Relaxed structures: RhBO3

In RhBO3, one Rh atom in 8 was replaced by Ru, Pt or Pb. All runs used one cell of 40 atoms, in which the atoms and the lattice relaxed.

RhBO3 (R-3c), relaxed in r2SCAN (VASP):
{"group": "R-3c", "cell": {"a": 4.657, "c": 14.432}, "sites": [["B", "6a", 0, 0, 0.25], ["O", "18e", 0, 0.2951, 0.75], ["Rh", "6b", 0, 0, 0]]}

RhBO3 (R-3c), relaxed in AM05 (SIESTA):
{"group": "R-3c", "cell": {"a": 4.648, "c": 14.253}, "sites": [["B", "6a", 0, 0, 0.25], ["O", "18e", 0, 0.2979, 0.75], ["Rh", "6b", 0, 0, 0]]}

Ru substituting for Rh in RhBO3 (R-3c), 1 in 8, spin-polarized, relaxed in r2SCAN (VASP):
{"group": "R-3", "cell": {"a": 9.317, "c": 14.457}, "sites": [["B", "6c", 0, 0, 0.2496], ["B", "18f", 0.0002, 0.5002, 0.7496], ["O", "18f", 0, 0.6476, 0.7501], ["O", "18f", 0.0002, 0.8526, 0.2497], ["O", "18f", 0.0191, 0.1859, 0.0833], ["O", "18f", 0.0196, 0.8345, 0.5839], ["Rh", "3a", 0, 0, 0], ["Rh", "9d", 0, 0.5, 0.5], ["Rh", "9e", 0, 0.5, 0], ["Ru", "3b", 0, 0, 0.5]]}

Ru substituting for Rh in RhBO3 (R-3c), 1 in 8, spin-polarized, relaxed in PBEsol (Quantum ESPRESSO):
{"group": "R-3", "cell": {"a": 9.289, "c": 14.336}, "sites": [["B", "6c", 0, 0, 0.2496], ["B", "18f", 0.0002, 0.4999, 0.2503], ["O", "18f", 0.0001, 0.8518, 0.2498], ["O", "18f", 0.0001, 0.3517, 0.2499], ["O", "18f", 0.0185, 0.1855, 0.0832], ["O", "18f", 0.0188, 0.8352, 0.5837], ["Rh", "3a", 0, 0, 0], ["Rh", "9d", 0, 0.5, 0.5], ["Rh", "9e", 0, 0.5, 0], ["Ru", "3b", 0, 0, 0.5]]}

Ru substituting for Rh in RhBO3 (R-3c), 1 in 8, spin-polarized, relaxed in AM05 (SIESTA):
{"group": "R-3", "cell": {"a": 9.299, "c": 14.269}, "sites": [["B", "6c", 0, 0, 0.2496], ["B", "18f", 0.0001, 0.4999, 0.2503], ["O", "18f", 0, 0.8511, 0.2498], ["O", "18f", 0.0001, 0.3512, 0.2498], ["O", "18f", 0.0178, 0.1848, 0.0833], ["O", "18f", 0.0181, 0.8349, 0.5837], ["Rh", "3a", 0, 0, 0], ["Rh", "9d", 0, 0.5, 0.5], ["Rh", "9e", 0, 0.5, 0], ["Ru", "3b", 0, 0, 0.5]]}

Pt substituting for Rh in RhBO3 (R-3c), 1 in 8, spin-polarized, relaxed in r2SCAN (VASP):
{"group": "R-3", "cell": {"a": 9.34, "c": 14.533}, "sites": [["B", "6c", 0, 0, 0.2495], ["B", "18f", 0.0024, 0.5018, 0.7495], ["O", "18f", 0.0002, 0.6477, 0.7502], ["O", "18f", 0.0003, 0.8528, 0.2496], ["O", "18f", 0.0184, 0.1846, 0.0832], ["O", "18f", 0.0205, 0.8318, 0.5848], ["Pt", "3b", 0, 0, 0.5], ["Rh", "3a", 0, 0, 0], ["Rh", "9d", 0, 0.5, 0.5], ["Rh", "9e", 0, 0.5, 0]]}

Pt substituting for Rh in RhBO3 (R-3c), 1 in 8, spin-polarized, relaxed in PBEsol (Quantum ESPRESSO):
{"group": "R-3", "cell": {"a": 9.312, "c": 14.421}, "sites": [["B", "6c", 0, 0, 0.2495], ["B", "18f", 0.0023, 0.5019, 0.7496], ["O", "18f", 0.0002, 0.852, 0.2497], ["O", "18f", 0.0002, 0.6486, 0.7502], ["O", "18f", 0.0178, 0.1842, 0.0832], ["O", "18f", 0.0197, 0.8322, 0.5844], ["Pt", "3b", 0, 0, 0.5], ["Rh", "3a", 0, 0, 0], ["Rh", "9d", 0, 0.5, 0.5], ["Rh", "9e", 0, 0.5, 0]]}

Pt substituting for Rh in RhBO3 (R-3c), 1 in 8, spin-polarized, relaxed in AM05 (SIESTA):
{"group": "R-3", "cell": {"a": 9.323, "c": 14.352}, "sites": [["B", "6c", 0, 0, 0.2494], ["B", "18f", 0.0023, 0.5019, 0.7496], ["O", "18f", 0.0001, 0.6491, 0.7502], ["O", "18f", 0.0002, 0.8514, 0.2496], ["O", "18f", 0.0171, 0.1835, 0.0832], ["O", "18f", 0.0191, 0.832, 0.5844], ["Pt", "3b", 0, 0, 0.5], ["Rh", "3a", 0, 0, 0], ["Rh", "9d", 0, 0.5, 0.5], ["Rh", "9e", 0, 0.5, 0]]}

Pb substituting for Rh in RhBO3 (R-3c), 1 in 8, relaxed in r2SCAN (VASP):
{"group": "R-3", "cell": {"a": 9.414, "c": 14.781}, "sites": [["B", "6c", 0, 0, 0.2479], ["B", "18f", 0.0103, 0.5047, 0.7454], ["O", "18f", 0.0003, 0.354, 0.2482], ["O", "18f", 0.0033, 0.8546, 0.2478], ["O", "18f", 0.0149, 0.1773, 0.0838], ["O", "18f", 0.0269, 0.8255, 0.5961], ["Pb", "3b", 0, 0, 0.5], ["Rh", "3a", 0, 0, 0], ["Rh", "9d", 0, 0.5, 0.5], ["Rh", "9e", 0, 0.5, 0]]}

Pb substituting for Rh in RhBO3 (R-3c), 1 in 8, relaxed in PBEsol (Quantum ESPRESSO):
{"group": "R-3", "cell": {"a": 9.387, "c": 14.685}, "sites": [["B", "6c", 0, 0, 0.2478], ["B", "18f", 0.0109, 0.5052, 0.7451], ["O", "18f", 0.0003, 0.353, 0.2481], ["O", "18f", 0.0036, 0.854, 0.2476], ["O", "18f", 0.0138, 0.1759, 0.084], ["O", "18f", 0.0273, 0.8256, 0.5973], ["Pb", "3b", 0, 0, 0.5], ["Rh", "3a", 0, 0, 0], ["Rh", "9d", 0, 0.5, 0.5], ["Rh", "9e", 0, 0.5, 0]]}

Pb substituting for Rh in RhBO3 (R-3c), 1 in 8, relaxed in AM05 (SIESTA):
{"group": "R-3", "cell": {"a": 9.403, "c": 14.66}, "sites": [["B", "6c", 0, 0, 0.2474], ["B", "18f", 0.0118, 0.5057, 0.7444], ["O", "18f", 0.0005, 0.3526, 0.2477], ["O", "18f", 0.0042, 0.8537, 0.2471], ["O", "18f", 0.0127, 0.1746, 0.0839], ["O", "18f", 0.0278, 0.8254, 0.5992], ["Pb", "3b", 0, 0, 0.5], ["Rh", "3a", 0, 0, 0], ["Rh", "9d", 0, 0.5, 0.5], ["Rh", "9e", 0, 0.5, 0]]}
